Relaxed structures from a DFT study of the intrinsic stacking fault on (111) in a random diamond-cubic Si0.5Ge0.5 alloy

They can include metastable forms and reference structures, such as a clean host or a free molecule. Learned potentials proposed many of the starting structures, and made any amorphous part.

The alloy (72 Ge and 72 Si atoms), relaxed in r2SCAN:
144
Lattice="11.7793 -6.8008 0 0 13.6016 0 -1.9632 1.1335 19.2733" pbc="T T T"
Si 7.855 -4.519 0.432
Si 1.951 -1.118 0.439
Si 5.887 -1.142 0.402
Si 9.845 -1.13 0.411
Si 0.046 2.25 0.395
Ge 3.914 2.295 0.424
Ge 7.845 2.299 0.422
Si 1.956 5.654 0.361
Ge 5.842 5.666 0.363
Ge 9.861 5.666 0.423
Ge -0.026 9.045 0.385
Ge 3.922 9.04 0.398
Si 7.848 -4.491 2.814
Si 9.814 -1.153 2.786
Si 1.953 -1.128 2.826
Ge 5.855 -1.146 2.821
Ge 0.002 2.244 2.824
Si 3.9 2.231 2.846
Si 7.858 2.274 2.835
Ge 1.972 5.62 2.793
Ge 5.896 5.667 2.813
Si 9.853 5.69 2.846
Ge 0.015 9.091 2.843
Ge 3.933 9.101 2.861
Si 9.797 -3.384 3.574
Si 3.883 -0.006 3.623
Ge 7.875 0.005 3.601
Si 1.982 3.361 3.61
Ge 5.877 3.362 3.627
Ge -0.022 6.773 3.639
Ge 7.89 6.837 3.611
Si 1.966 10.249 3.628
Si 0.015 13.567 3.641
Si 5.918 -3.404 3.659
Ge 9.789 3.437 3.676
Ge 3.922 6.801 3.683
Ge 9.781 -3.386 5.98
Si 3.92 -0.039 5.987
Ge 7.89 -0.015 6.045
Ge 1.968 3.392 6.004
Si -0.017 6.826 6.034
Ge 1.959 10.238 6.031
Si 5.885 10.198 6.033
Si 0.005 13.553 6.01
Ge 5.92 3.412 6.066
Si 9.825 3.411 6.088
Si 3.941 6.825 6.077
Ge 7.823 6.785 6.056
Ge 9.849 -5.684 6.809
Si 3.951 -2.256 6.791
Si 7.823 -2.287 6.813
Ge 1.966 1.077 6.845
Ge 5.858 1.101 6.82
Si 9.847 1.157 6.819
Ge -0.013 4.568 6.821
Ge 1.955 7.92 6.848
Si 5.868 7.958 6.848
Si 7.885 4.522 6.866
Ge 3.929 4.568 6.88
Si -0.014 11.345 6.853
Ge 3.914 -2.24 9.201
Ge 7.848 -2.237 9.213
Ge 9.841 1.125 9.218
Si 7.849 4.547 9.218
Si 5.882 7.918 9.212
Si 0.041 11.346 9.221
Ge 9.862 -5.662 9.25
Si 1.963 1.121 9.263
Ge 5.828 1.135 9.26
Ge 0.022 4.533 9.27
Si 3.888 4.522 9.278
Si 1.967 7.889 9.251
Si 1.947 -1.119 10.045
Si 5.873 -1.129 10.017
Si 9.825 -1.132 10.02
Si 0.048 2.257 10.031
Si 3.868 2.287 10.042
Ge 7.841 2.298 10.017
Ge 9.833 5.624 10.045
Ge 5.871 5.654 10.05
Ge 3.919 9.04 10.006
Ge 7.83 9.055 10.036
Si 1.987 5.675 10.08
Ge 0.052 9.086 10.063
Ge 5.881 -1.139 12.4
Ge 9.858 -1.099 12.41
Ge 0.047 2.266 12.424
Si 9.822 5.625 12.445
Si 7.853 9.043 12.428
Si 1.953 12.415 12.418
Ge 3.905 2.315 12.45
Ge 7.852 2.339 12.461
Si 1.973 5.684 12.456
Si 5.852 5.665 12.469
Ge 3.882 9.029 12.455
Si 0.013 9.08 12.476
Ge 9.809 -3.412 13.213
Ge 3.884 -0.013 13.247
Ge 7.856 0.026 13.228
Si 9.855 3.409 13.237
Si 0.047 6.829 13.218
Ge 7.852 6.776 13.214
Ge 5.9 10.167 13.224
Ge 0.004 13.556 13.238
Si 5.874 3.441 13.268
Si 1.951 3.457 13.27
Si 3.915 6.769 13.273
Si 1.941 10.203 13.264
Si 3.934 -0.018 15.649
Si 1.944 3.414 15.633
Si 5.858 3.375 15.632
Ge 9.855 3.429 15.637
Ge 0.054 6.789 15.626
Si 3.918 6.822 15.647
Si 1.97 10.215 15.641
Si 0.018 13.562 15.637
Ge 9.862 -3.392 15.655
Ge 7.819 0.025 15.661
Ge 7.819 6.816 15.659
Ge 5.849 10.188 15.657
Si 3.897 -2.249 16.424
Ge 1.963 1.131 16.41
Si 5.84 1.144 16.429
Ge 3.909 4.539 16.449
Si 5.848 7.93 16.443
Si 1.994 7.969 16.437
Si 0.046 11.351 16.43
Ge 7.847 -2.275 16.475
Ge 9.837 1.132 16.482
Si 0.044 4.53 16.469
Ge 7.813 4.509 16.467
Ge 9.857 7.902 16.485
Ge 3.949 -2.26 18.845
Si 1.915 7.92 18.823
Ge -0.009 11.37 18.846
Ge 7.875 -2.279 18.928
Si -1.916 1.147 18.904
Ge 1.957 1.116 18.881
Ge 5.892 1.115 18.859
Si 9.821 1.098 18.898
Si -0.016 4.547 18.857
Si 3.914 4.535 18.869
Si 7.845 4.534 18.878
Ge 5.891 7.963 18.859

The alloy (72 Ge and 72 Si atoms), relaxed in r2SCAN:
144
Lattice="11.7793 -6.8008 0 0 13.6016 0 0 -2.2669 19.2738" pbc="T T T"
Si 7.852 -4.56 0.404
Si 1.94 -1.129 0.41
Ge 5.872 -1.145 0.437
Ge 9.848 -1.118 0.424
Si 0.055 2.227 0.407
Si 3.916 2.299 0.386
Ge 7.829 2.324 0.372
Ge 11.766 2.268 0.426
Ge 1.974 5.665 0.361
Ge 5.857 5.67 0.392
Si 9.845 5.67 0.418
Si 3.924 9.038 0.424
Ge 7.813 -4.549 2.822
Ge 1.953 -1.159 2.832
Si 9.826 -1.123 2.835
Si 0.01 2.235 2.785
Ge 3.931 2.227 2.808
Ge 7.861 2.272 2.82
Ge 1.986 5.689 2.829
Si 9.816 5.71 2.808
Si 0.033 9.091 2.847
Si 3.915 9.067 2.816
Si 5.863 -1.177 2.853
Ge 5.891 5.708 2.858
Si 11.757 -6.787 3.589
Si 5.841 -3.412 3.626
Ge 9.843 -3.399 3.587
Si 3.941 -0.041 3.604
Ge 7.841 -0.039 3.622
Ge 1.939 3.377 3.644
Ge 9.855 3.44 3.618
Si 3.928 6.849 3.633
Si 1.978 10.163 3.636
Ge 11.759 0.035 3.672
Ge 5.886 3.407 3.684
Si 7.883 6.795 3.655
Ge 11.741 -6.786 5.991
Si 5.88 -3.442 5.989
Ge 9.853 -3.417 6.036
Ge 3.929 -0.008 5.999
Si 1.942 3.431 6.038
Ge 3.921 6.839 6.034
Si 7.849 6.798 6.031
Si 1.969 10.152 6.007
Ge 7.883 0.012 6.062
Si 5.904 3.43 6.077
Ge 9.786 3.389 6.061
Si 0.011 6.811 6.085
Si 9.783 -5.684 6.816
Ge 3.928 -2.321 6.845
Ge 7.821 -2.299 6.815
Ge 1.949 1.171 6.822
Ge 3.916 4.523 6.849
Si 0.027 4.56 6.82
Si 5.914 7.944 6.793
Ge 0.034 11.318 6.811
Si 9.849 1.123 6.862
Ge 5.89 1.17 6.876
Si 7.831 4.56 6.85
Si 1.948 7.946 6.854
Ge 9.809 -5.635 9.217
Si 9.812 1.147 9.215
Ge 0.022 4.527 9.219
Si 7.845 4.52 9.212
Si 2.004 7.947 9.221
Ge 5.877 7.962 9.202
Si 3.926 -2.278 9.264
Ge 7.791 -2.266 9.257
Ge 1.985 1.133 9.271
Si 5.85 1.122 9.275
Si 3.93 4.491 9.252
Ge 0.047 11.341 9.252
Si 7.836 -4.53 10.021
Si 2.012 -1.145 10.032
Si 5.833 -1.114 10.042
Ge 9.804 -1.103 10.019
Si 0.01 2.269 10.023
Ge 7.834 2.252 10.045
Ge 5.883 5.639 10.006
Ge 9.794 5.655 10.037
Ge 0.017 9.023 10.042
Si 3.91 9.082 10.045
Si 3.95 2.275 10.079
Ge 2.014 5.684 10.062
Ge 7.845 -4.542 12.404
Ge 2.012 -1.139 12.425
Ge 0.046 2.299 12.415
Si 9.817 5.642 12.429
Si 0.008 9.025 12.441
Si 3.915 9.013 12.418
Ge 5.872 -1.088 12.452
Ge 9.816 -1.062 12.463
Si 3.936 2.283 12.453
Si 7.815 2.264 12.464
Ge 5.847 5.628 12.453
Si 1.976 5.677 12.476
Ge 11.774 -6.816 13.214
Ge 9.821 -3.376 13.229
Si 2.014 3.429 13.227
Ge 9.815 3.373 13.205
Si 0.039 6.812 13.234
Ge 7.863 6.764 13.229
Ge 1.966 10.152 13.246
Ge 5.845 -3.416 13.251
Si 7.84 0.045 13.271
Si 3.916 0.057 13.264
Si 5.878 3.369 13.268
Si 3.904 6.802 13.257
Si 3.906 0.015 15.623
Si 7.822 -0.018 15.637
Ge 2.023 3.393 15.639
Si 5.88 3.425 15.639
Ge 9.782 3.412 15.648
Ge 0.042 6.837 15.633
Si 3.934 6.815 15.63
Si 1.979 10.158 15.65
Si 5.891 -3.422 15.654
Ge 9.784 -3.375 15.662
Ge 0.045 0.004 15.657
Ge 7.81 6.784 15.664
Ge 3.924 -2.264 16.41
Si 7.8 -2.256 16.412
Ge 5.865 1.146 16.442
Si 7.813 4.519 16.436
Si 3.968 4.579 16.444
Si 2.016 7.942 16.437
Si 5.853 7.946 16.431
Ge 9.812 -5.678 16.474
Si 2.008 1.125 16.468
Ge 9.784 1.114 16.476
Ge 0.021 4.545 16.473
Ge 0.032 11.298 16.492
Ge 7.845 -2.254 18.832
Si 3.924 4.569 18.835
Ge 9.841 -5.713 18.925
Ge 3.884 -2.239 18.879
Si 1.97 1.108 18.856
Si 5.837 1.141 18.863
Si 9.817 1.173 18.895
Si 0.012 4.544 18.881
Ge 7.88 4.522 18.851
Ge 1.995 7.948 18.858
Ge 5.883 7.889 18.855
Si 0.009 11.317 18.916

The alloy (72 Ge and 72 Si atoms), relaxed in r2SCAN:
144
Lattice="11.7793 -6.8008 0 0 13.6016 0 1.9632 1.1335 19.2744" pbc="T T T"
Si 5.893 -1.117 0.434
Si 9.842 -1.123 0.397
Ge 11.753 2.237 0.416
Si 0.053 2.27 0.421
Si 3.924 2.312 0.394
Ge 7.826 2.293 0.428
Si 1.973 5.645 0.38
Si 5.842 5.643 0.381
Ge 9.835 5.659 0.363
Ge 3.924 9.024 0.389
Ge 7.857 9.072 0.408
Ge 1.962 12.494 0.443
Si 11.791 -4.491 2.809
Si 5.879 -1.125 2.822
Ge 9.781 -1.135 2.819
Si 7.821 2.229 2.849
Ge 3.916 2.252 2.823
Si 11.787 2.269 2.831
Si 1.966 5.638 2.769
Ge 5.885 5.62 2.805
Ge 9.831 5.666 2.815
Ge 3.944 9.083 2.845
Ge 7.857 9.107 2.868
Si 1.999 12.489 2.858
Si 9.852 -3.401 3.648
Si 3.941 -0.03 3.636
Si 7.807 -0.006 3.626
Ge 11.809 0.001 3.597
Si 1.944 3.421 3.588
Si 5.902 3.359 3.612
Ge 9.805 3.358 3.624
Ge 3.896 6.771 3.646
Ge 11.82 6.84 3.621
Si 5.89 10.252 3.63
Ge 7.849 6.8 3.673
Ge 1.938 10.233 3.672
Si 9.814 -3.402 6.026
Si 3.931 -0.046 6.007
Si 7.844 -0.04 5.988
Ge 11.818 -0.018 6.042
Ge 1.926 3.417 5.99
Ge 5.892 3.39 6.006
Si 3.903 6.825 6.039
Ge 5.883 10.24 6.031
Ge 9.846 3.41 6.063
Si 7.867 6.825 6.07
Ge 11.748 6.789 6.063
Si 1.971 10.21 6.085
Si 7.877 -2.257 6.79
Si 11.746 -2.287 6.817
Ge 1.995 1.117 6.813
Ge 5.89 1.076 6.847
Ge 9.784 1.099 6.817
Ge 3.912 4.568 6.826
Ge 5.879 7.92 6.843
Si 1.99 7.958 6.822
Si 9.791 7.96 6.846
Si 11.81 4.523 6.864
Ge 7.853 4.568 6.876
Si 3.908 11.346 6.851
Ge 7.84 -2.24 9.2
Ge 11.772 -2.238 9.217
Si 11.776 4.548 9.217
Ge 1.986 7.927 9.22
Si 5.893 7.889 9.247
Si 9.807 7.919 9.211
Si 3.965 11.347 9.221
Ge 2.01 1.139 9.255
Si 5.889 1.12 9.265
Ge 9.754 1.134 9.258
Ge 3.947 4.532 9.273
Si 7.813 4.522 9.274
Ge 11.757 -4.547 10.04
Si 5.873 -1.121 10.047
Si 9.8 -1.129 10.019
Si 3.976 2.256 10.034
Si 7.796 2.288 10.038
Ge 11.767 2.299 10.016
Si 1.973 5.67 10.02
Ge 9.798 5.654 10.046
Ge 7.846 9.04 10.006
Ge 1.981 12.425 10.048
Si 5.913 5.676 10.076
Ge 3.98 9.086 10.061
Si 11.781 -4.559 12.433
Si 5.88 -1.189 12.422
Ge 9.811 -1.139 12.401
Ge 3.979 2.264 12.425
Ge 7.833 2.318 12.446
Ge 2.009 5.704 12.411
Si 1.972 12.426 12.449
Ge 11.779 2.341 12.459
Si 5.899 5.684 12.45
Si 9.78 5.665 12.466
Ge 7.811 9.029 12.455
Si 3.943 9.079 12.475
Ge 9.827 -3.434 13.23
Ge 3.933 -0.046 13.248
Ge 7.811 -0.011 13.24
Ge 11.785 0.03 13.227
Ge 1.961 3.39 13.207
Si 3.976 6.829 13.223
Ge 11.779 6.773 13.218
Si 2.003 10.207 13.234
Si 9.8 3.443 13.268
Si 5.88 3.46 13.269
Si 7.839 6.766 13.263
Si 5.869 10.2 13.268
Si 7.859 -0.014 15.639
Ge 2.014 3.412 15.646
Si 5.873 3.419 15.632
Si 9.78 3.375 15.632
Ge 3.984 6.788 15.634
Si 7.838 6.817 15.631
Ge 2.002 10.224 15.633
Si 5.896 10.211 15.646
Ge 9.772 -3.413 15.666
Si 3.946 -0.038 15.652
Ge 11.748 0.03 15.659
Ge 11.743 6.811 15.665
Si 7.817 -2.239 16.422
Ge 5.898 1.139 16.411
Si 9.764 1.143 16.423
Si 9.759 7.92 16.428
Si 5.927 7.962 16.45
Si 3.968 11.344 16.427
Ge 11.781 -2.273 16.46
Ge 2.001 1.111 16.485
Si 3.973 4.529 16.477
Ge 7.835 4.544 16.457
Ge 11.739 4.497 16.468
Ge 1.988 7.932 16.491
Ge 7.842 -2.226 18.842
Si 5.88 7.89 18.843
Ge 9.763 7.905 18.839
Ge 3.916 11.336 18.839
Ge 11.834 -2.258 18.905
Ge 9.819 1.117 18.851
Si 1.98 1.173 18.902
Ge 5.921 1.179 18.88
Si 3.941 4.533 18.87
Si 11.766 4.515 18.882
Si 7.817 4.551 18.885
Si 1.98 7.895 18.91

The alloy (72 Ge and 72 Si atoms), relaxed in r2SCAN:
144
Lattice="11.7793 -6.8008 0 0 13.6016 0 0 -2.2669 19.2733" pbc="T T T"
Si 3.92 4.533 0.339
Si 9.836 -5.685 0.409
Si 3.919 -2.256 0.427
Si 7.841 -2.267 0.374
Ge 9.857 1.124 0.391
Si 1.924 1.171 0.367
Ge 5.863 1.168 0.411
Si 0.043 4.543 0.397
Ge 7.844 4.504 0.365
Ge 11.77 4.556 0.409
Ge 1.989 7.897 0.358
Ge 5.871 7.918 0.373
Si 9.821 -5.725 2.791
Si 3.925 -2.268 2.813
Ge 7.812 -2.28 2.786
Ge 1.954 1.104 2.786
Si 5.856 1.13 2.825
Si 9.824 1.131 2.805
Si 0 4.539 2.777
Ge 3.919 4.573 2.77
Ge 7.861 4.556 2.823
Ge 5.897 7.94 2.84
Ge 1.99 7.965 2.823
Si 0.04 11.337 2.835
Si 11.759 -6.829 3.582
Si 5.849 -3.387 3.621
Ge 9.837 -3.438 3.565
Si 3.94 -0.026 3.574
Ge 7.847 0.035 3.597
Ge 11.764 -0.01 3.646
Ge 1.936 3.414 3.622
Ge 9.859 3.386 3.611
Si 3.932 6.813 3.624
Si 7.88 6.818 3.644
Si 1.983 10.24 3.626
Ge 5.877 3.384 3.653
Ge 11.743 -6.794 5.999
Si 5.881 -3.435 5.998
Ge 9.85 -3.418 6.032
Ge 3.927 -0.008 5.992
Si 1.944 3.438 6.035
Ge 3.925 6.824 6.039
Si 7.849 6.802 6.037
Si 1.969 10.161 6.013
Ge 7.882 0.019 6.057
Si 5.901 3.432 6.069
Ge 9.79 3.376 6.07
Si 0.009 6.803 6.079
Si 9.784 -5.685 6.822
Ge 7.822 -2.294 6.82
Ge 1.949 1.174 6.821
Si 0.025 4.556 6.824
Si 7.831 4.558 6.848
Si 1.948 7.943 6.844
Si 5.911 7.946 6.799
Ge 0.032 11.313 6.833
Ge 3.927 -2.317 6.858
Si 9.851 1.113 6.872
Ge 5.888 1.172 6.876
Ge 3.918 4.515 6.867
Ge 9.809 -5.635 9.221
Si 9.815 1.142 9.223
Ge 0.02 4.525 9.223
Si 7.846 4.519 9.212
Si 2.002 7.947 9.215
Ge 5.875 7.964 9.208
Si 3.925 -2.276 9.273
Ge 7.794 -2.261 9.263
Ge 1.985 1.135 9.272
Si 5.85 1.123 9.274
Si 3.932 4.488 9.264
Ge 0.043 11.339 9.27
Si 7.836 -4.526 10.022
Si 2.01 -1.14 10.039
Si 5.833 -1.11 10.045
Ge 9.806 -1.103 10.029
Si 0.009 2.27 10.026
Ge 7.835 2.252 10.045
Ge 5.885 5.641 10.012
Ge 9.79 5.658 10.047
Si 3.907 9.083 10.048
Si 3.951 2.273 10.085
Ge 2.014 5.687 10.063
Ge 0.019 9.02 10.051
Ge 7.845 -4.538 12.406
Ge 2.01 -1.134 12.433
Ge 0.044 2.301 12.417
Si 9.815 5.644 12.44
Si 0.008 9.022 12.45
Si 3.913 9.014 12.423
Ge 5.87 -1.083 12.455
Ge 9.817 -1.063 12.472
Si 3.937 2.281 12.458
Si 7.817 2.263 12.464
Ge 5.849 5.63 12.46
Si 1.976 5.679 12.477
Ge 11.772 -6.812 13.221
Ge 5.845 -3.412 13.247
Ge 9.82 -3.376 13.237
Si 2.013 3.428 13.224
Ge 9.816 3.371 13.213
Si 0.042 6.807 13.246
Ge 7.862 6.769 13.24
Ge 1.964 10.154 13.249
Si 7.839 0.043 13.273
Si 3.915 0.057 13.277
Si 5.881 3.366 13.267
Si 3.905 6.8 13.264
Si 5.89 -3.416 15.649
Si 3.906 0.014 15.64
Si 7.823 -0.022 15.638
Ge 2.024 3.387 15.633
Si 5.884 3.417 15.638
Ge 0.045 6.824 15.646
Si 3.933 6.81 15.64
Ge 9.783 -3.378 15.671
Ge 0.043 0.008 15.664
Ge 9.783 3.406 15.657
Ge 7.807 6.791 15.676
Si 1.976 10.162 15.651
Ge 3.923 -2.268 16.415
Si 7.8 -2.255 16.421
Ge 5.872 1.141 16.448
Si 7.812 4.523 16.429
Si 3.97 4.564 16.437
Si 2.015 7.947 16.433
Si 5.846 7.959 16.428
Ge 9.811 -5.677 16.484
Si 2.005 1.131 16.476
Ge 9.785 1.102 16.473
Ge 0.027 4.528 16.479
Ge 0.028 11.305 16.488
Ge 7.841 -2.275 18.827
Si 1.969 1.143 18.85
Si 3.94 4.492 18.806
Ge 7.885 4.54 18.821
Ge 1.993 7.946 18.833
Ge 5.868 7.967 18.833
Ge 9.834 -5.667 18.922
Ge 3.873 -2.266 18.868
Si 5.854 1.149 18.852
Si 9.824 1.12 18.869
Si 0.024 4.495 18.872
Si -0.001 11.368 18.889

The alloy (72 Ge and 72 Si atoms), relaxed in r2SCAN:
144
Lattice="11.7793 -6.8008 0 0 13.6016 0 1.9632 1.1335 19.2742" pbc="T T T"
Si 3.918 4.527 0.335
Ge 1.986 7.898 0.343
Si 7.853 -2.264 0.385
Si 11.819 -2.272 0.401
Ge 9.844 1.121 0.401
Si 1.934 1.169 0.374
Ge 5.869 1.159 0.423
Ge 7.84 4.501 0.36
Ge 11.764 4.556 0.389
Ge 5.866 7.924 0.363
Si 9.839 7.933 0.41
Si 3.922 11.355 0.424
Ge 7.86 -2.254 2.807
Si 11.778 -2.314 2.787
Ge 1.996 1.139 2.797
Si 5.898 1.122 2.846
Si 9.782 1.102 2.82
Ge 3.92 4.499 2.768
Ge 7.827 4.514 2.818
Si 11.78 4.532 2.803
Ge 1.954 7.943 2.8
Ge 5.884 7.983 2.821
Si 9.818 7.96 2.791
Si 3.952 11.373 2.805
Si 9.837 -3.417 3.611
Si 3.966 -0.006 3.621
Si 7.845 0.02 3.619
Ge 11.743 -0.043 3.592
Si 1.939 3.407 3.584
Si 5.875 3.356 3.597
Ge 9.845 3.371 3.607
Ge 3.926 6.79 3.648
Ge 7.879 6.828 3.645
Ge 11.754 6.792 3.597
Si 5.869 10.248 3.604
Ge 1.979 10.255 3.643
Si 9.81 -3.406 6.016
Si 3.931 -0.046 6.009
Si 7.852 -0.034 5.998
Ge 1.929 3.413 5.999
Ge 5.885 3.393 6.008
Ge 5.882 10.238 6.026
Ge 11.807 -0.022 6.052
Ge 9.852 3.409 6.064
Si 3.912 6.829 6.052
Si 7.876 6.837 6.064
Ge 11.744 6.781 6.059
Si 1.978 10.215 6.077
Si 7.877 -2.257 6.79
Si 11.741 -2.293 6.821
Ge 1.992 1.112 6.817
Ge 9.785 1.104 6.84
Ge 3.911 4.571 6.841
Si 1.99 7.96 6.816
Ge 5.891 1.078 6.855
Si 11.816 4.519 6.87
Ge 7.856 4.574 6.868
Ge 5.887 7.923 6.856
Si 9.795 7.962 6.854
Si 3.912 11.346 6.855
Ge 7.839 -2.241 9.202
Ge 11.768 -2.241 9.221
Si 11.779 4.545 9.221
Ge 1.983 7.928 9.217
Si 9.808 7.921 9.216
Si 3.967 11.347 9.223
Ge 2.005 1.135 9.26
Si 5.888 1.121 9.272
Ge 9.755 1.137 9.277
Ge 3.946 4.533 9.285
Si 7.814 4.524 9.27
Si 5.898 7.891 9.257
Ge 11.754 -4.548 10.049
Si 9.796 -1.131 10.024
Si 3.971 2.254 10.038
Si 7.793 2.291 10.045
Ge 11.769 2.298 10.028
Si 1.968 5.67 10.023
Ge 9.798 5.652 10.045
Ge 7.847 9.041 10.014
Si 5.872 -1.121 10.051
Si 5.915 5.675 10.082
Ge 3.978 9.084 10.062
Ge 1.981 12.42 10.053
Si 11.779 -4.559 12.442
Si 5.877 -1.188 12.425
Ge 9.807 -1.141 12.407
Ge 3.972 2.263 12.43
Ge 2.005 5.703 12.414
Ge 7.831 2.319 12.453
Ge 11.782 2.339 12.47
Si 5.901 5.683 12.458
Si 9.781 5.664 12.465
Ge 7.812 9.029 12.462
Si 3.941 9.078 12.478
Si 1.971 12.422 12.453
Ge 9.826 -3.433 13.241
Ge 7.809 -0.01 13.245
Ge 11.782 0.027 13.233
Ge 1.957 3.39 13.218
Si 3.975 6.829 13.224
Ge 11.78 6.772 13.219
Si 2.007 10.207 13.247
Ge 3.929 -0.046 13.251
Si 9.803 3.444 13.27
Si 5.876 3.459 13.273
Si 7.846 6.767 13.271
Si 5.87 10.2 13.268
Si 7.855 -0.012 15.646
Si 5.868 3.418 15.636
Si 9.785 3.378 15.633
Ge 3.985 6.789 15.635
Si 7.85 6.817 15.643
Ge 2.011 10.224 15.649
Si 5.901 10.212 15.645
Ge 9.771 -3.41 15.677
Si 3.941 -0.035 15.654
Ge 11.745 0.026 15.665
Ge 2.008 3.411 15.66
Ge 11.748 6.808 15.664
Si 7.814 -2.237 16.431
Ge 5.889 1.137 16.413
Si 9.762 1.146 16.417
Ge 7.834 4.538 16.447
Si 9.778 7.924 16.437
Si 5.933 7.962 16.438
Si 3.981 11.35 16.434
Ge 11.774 -2.272 16.473
Ge 1.993 1.109 16.493
Si 3.967 4.531 16.474
Ge 11.747 4.498 16.47
Ge 1.986 7.926 16.486
Ge 7.838 -2.225 18.838
Ge 9.803 1.122 18.823
Si 3.931 4.538 18.848
Si 5.902 7.89 18.805
Ge 9.85 7.944 18.831
Ge 3.959 11.35 18.832
Ge 11.797 -2.262 18.906
Ge 5.842 1.138 18.865
Si 1.964 1.174 18.897
Si 7.815 4.541 18.852
Si 11.781 4.516 18.865
Si 1.979 7.89 18.883

The alloy (72 Ge and 72 Si atoms), relaxed in r2SCAN:
144
Lattice="11.7793 -6.8008 0 0 13.6016 0 -1.9632 1.1335 19.2741" pbc="T T T"
Si 3.914 4.532 0.332
Si 9.85 -5.677 0.417
Si 3.923 -2.252 0.43
Si 7.845 -2.272 0.372
Ge 9.854 1.131 0.395
Si 1.926 1.166 0.375
Ge 5.86 1.159 0.414
Si 0.043 4.537 0.403
Ge 7.849 4.495 0.352
Ge 1.987 7.898 0.356
Ge 5.864 7.927 0.36
Ge -0.016 11.363 0.406
Si 9.867 -5.673 2.804
Si 3.928 -2.254 2.817
Ge 7.849 -2.302 2.786
Ge 1.957 1.122 2.801
Si 5.856 1.108 2.828
Si 9.818 1.134 2.811
Si 0.001 4.505 2.79
Ge 3.88 4.528 2.76
Ge 7.869 4.519 2.804
Ge 1.954 7.979 2.818
Ge 5.883 7.981 2.816
Si 0.028 11.358 2.831
Si 5.859 -3.367 3.64
Si 9.844 -3.427 3.559
Si 3.933 -0.019 3.609
Ge 7.851 0.017 3.592
Si 1.928 3.396 3.582
Ge 5.868 3.372 3.612
Ge -0.029 6.775 3.622
Ge 7.886 6.828 3.608
Si 1.971 10.258 3.596
Si -0.005 13.583 3.626
Ge 9.871 3.386 3.657
Ge 3.922 6.807 3.664
Ge 9.789 -3.394 5.982
Si 3.923 -0.04 5.992
Ge 1.962 3.397 5.997
Si -0.019 6.828 6.036
Ge 1.962 10.236 6.022
Si 5.874 10.205 6.034
Si 0 13.555 6.013
Ge 7.883 -0.011 6.051
Ge 5.912 3.414 6.066
Si 9.835 3.403 6.086
Si 3.944 6.827 6.075
Ge 7.827 6.785 6.066
Ge 9.849 -5.686 6.83
Si 3.945 -2.254 6.807
Si 7.822 -2.289 6.806
Ge 1.964 1.08 6.844
Ge 5.854 1.105 6.836
Si 9.846 1.155 6.829
Ge -0.014 4.572 6.833
Si 5.867 7.962 6.85
Si 7.888 4.516 6.861
Ge 3.923 4.572 6.883
Ge 1.956 7.92 6.852
Si -0.011 11.343 6.854
Ge 3.911 -2.239 9.213
Ge 7.848 -2.24 9.211
Ge 9.84 1.124 9.226
Si 7.853 4.542 9.215
Si 5.883 7.92 9.213
Si 0.043 11.345 9.222
Ge 9.861 -5.663 9.268
Si 1.963 1.122 9.265
Ge 5.828 1.137 9.275
Ge 0.022 4.534 9.28
Si 3.886 4.522 9.279
Si 1.969 7.89 9.255
Si 5.875 -1.131 10.022
Si 9.824 -1.133 10.026
Si 0.05 2.256 10.039
Si 3.867 2.288 10.048
Ge 7.845 2.297 10.028
Ge 9.835 5.618 10.049
Ge 5.874 5.651 10.045
Ge 3.922 9.039 10.012
Ge 7.829 9.056 10.046
Si 1.945 -1.118 10.052
Si 1.989 5.676 10.085
Ge 0.054 9.084 10.065
Ge 5.884 -1.141 12.406
Ge 9.859 -1.1 12.416
Ge 0.048 2.264 12.431
Si 9.824 5.621 12.449
Si 7.852 9.044 12.438
Si 1.951 12.415 12.425
Ge 3.905 2.318 12.456
Ge 7.856 2.338 12.471
Si 1.975 5.683 12.46
Si 5.855 5.663 12.465
Ge 3.886 9.028 12.461
Si 0.015 9.077 12.477
Ge 9.809 -3.412 13.218
Ge 3.883 -0.01 13.246
Ge 7.856 0.026 13.237
Si 9.86 3.406 13.245
Si 0.048 6.828 13.225
Ge 7.852 6.773 13.213
Ge 5.898 10.169 13.24
Ge 0 13.555 13.249
Si 5.875 3.444 13.272
Si 1.95 3.459 13.277
Si 3.919 6.767 13.272
Si 1.941 10.201 13.265
Si 3.927 -0.011 15.647
Si 1.939 3.416 15.639
Si 5.858 3.379 15.637
Ge 9.863 3.423 15.645
Ge 0.057 6.787 15.635
Si 3.922 6.819 15.644
Si 1.969 10.213 15.641
Ge 9.858 -3.392 15.659
Ge 7.818 0.025 15.67
Ge 7.818 6.81 15.658
Ge 5.843 10.192 15.677
Si 0.011 13.564 15.65
Si 3.883 -2.238 16.423
Ge 1.958 1.133 16.413
Si 5.837 1.147 16.423
Ge 3.907 4.54 16.45
Si 5.851 7.926 16.44
Si 2.004 7.964 16.436
Si 0.051 11.349 16.437
Ge 7.848 -2.275 16.478
Ge 9.841 1.127 16.485
Si 0.038 4.529 16.475
Ge 7.824 4.502 16.463
Ge 9.845 7.907 16.486
Ge 3.906 -2.227 18.826
Ge 5.878 1.124 18.832
Si 0.002 4.538 18.848
Si 1.974 7.894 18.803
Ge 5.928 7.943 18.836
Ge 0.029 11.35 18.838
Si 9.818 -5.631 18.887
Ge 7.874 -2.266 18.914
Ge 1.908 1.133 18.866
Si 9.836 1.094 18.881
Si 3.888 4.544 18.855
Si 7.863 4.52 18.856
